Relaxed point defects in BiAsS4 (P4/n)

Each is one defect in a periodic cell, named by the atoms that it adds and removes. Nearby atoms may have rearranged, and its site needn't be the most stable one. Unless it was free, the lattice is the bulk crystal's, which may come from another functional.

One S vacancy (As12Bi12S47), relaxed in HSE06+D3(BJ):
71
Lattice="7.2928 7.2928 0 0 14.5855 0 0 0 15.6839" pbc="T T T"
As 2.196 5.129 0.118
Bi 5.5 5.648 0.065
As 1.749 12.545 0.057
As 5.328 16.395 0.15
Bi 6.018 12.705 0.299
S 4.104 8.255 1.225
S 1.18 6.781 1.333
S 7.165 9.918 1.329
S 2.57 11.006 1.314
S 6.971 17.117 1.343
S 0.904 14.085 1.366
S 3.768 15.742 1.505
S 0.389 4.541 3.888
S 3.394 6.202 3.878
S 6.351 7.566 3.939
S 4.675 10.565 3.882
S 0.327 11.889 3.92
S 3.32 13.526 3.902
S 6.302 14.823 3.858
S 4.65 17.866 3.928
Bi 1.853 9.071 5.067
Bi 1.836 16.35 5.14
As 1.873 5.399 5.208
As 5.498 9.074 5.23
As 1.834 12.711 5.245
As 5.491 16.329 5.202
Bi 5.481 12.704 5.308
Bi 5.497 19.992 5.364
S 1.021 6.921 6.489
S 3.971 8.236 6.519
S 2.673 11.188 6.536
S 4.008 15.499 6.542
S 7.009 17.149 6.517
S 2.678 3.915 6.567
S 6.986 9.912 6.564
S 1.025 14.211 6.585
S 0.313 4.644 9.149
S 6.272 7.572 9.136
S 3.336 13.544 9.141
S 4.658 17.89 9.143
S 3.314 6.299 9.176
S 4.625 10.59 9.154
S 0.324 11.878 9.173
S 6.316 14.882 9.175
Bi 1.819 16.395 10.321
Bi 1.821 9.097 10.404
As 1.812 5.457 10.488
As 5.467 9.087 10.464
As 1.83 12.731 10.474
As 5.468 16.385 10.479
Bi 5.461 12.729 10.594
Bi 5.463 20.03 10.593
S 2.657 3.926 11.771
S 0.994 6.955 11.828
S 3.984 8.281 11.822
S 6.985 9.931 11.76
S 2.662 11.254 11.824
S 0.982 14.256 11.756
S 3.94 15.544 11.77
S 6.943 17.206 11.835
S 3.406 6.238 14.292
S 6.414 7.724 14.314
S 0.543 4.654 14.371
S 0.224 11.847 14.355
S 4.782 10.809 14.45
S 6.17 14.883 14.481
S 3.223 13.58 14.563
S 4.449 17.874 14.551
Bi 1.841 15.883 15.397
Bi 1.713 8.862 15.543
As 5.593 9.228 15.675
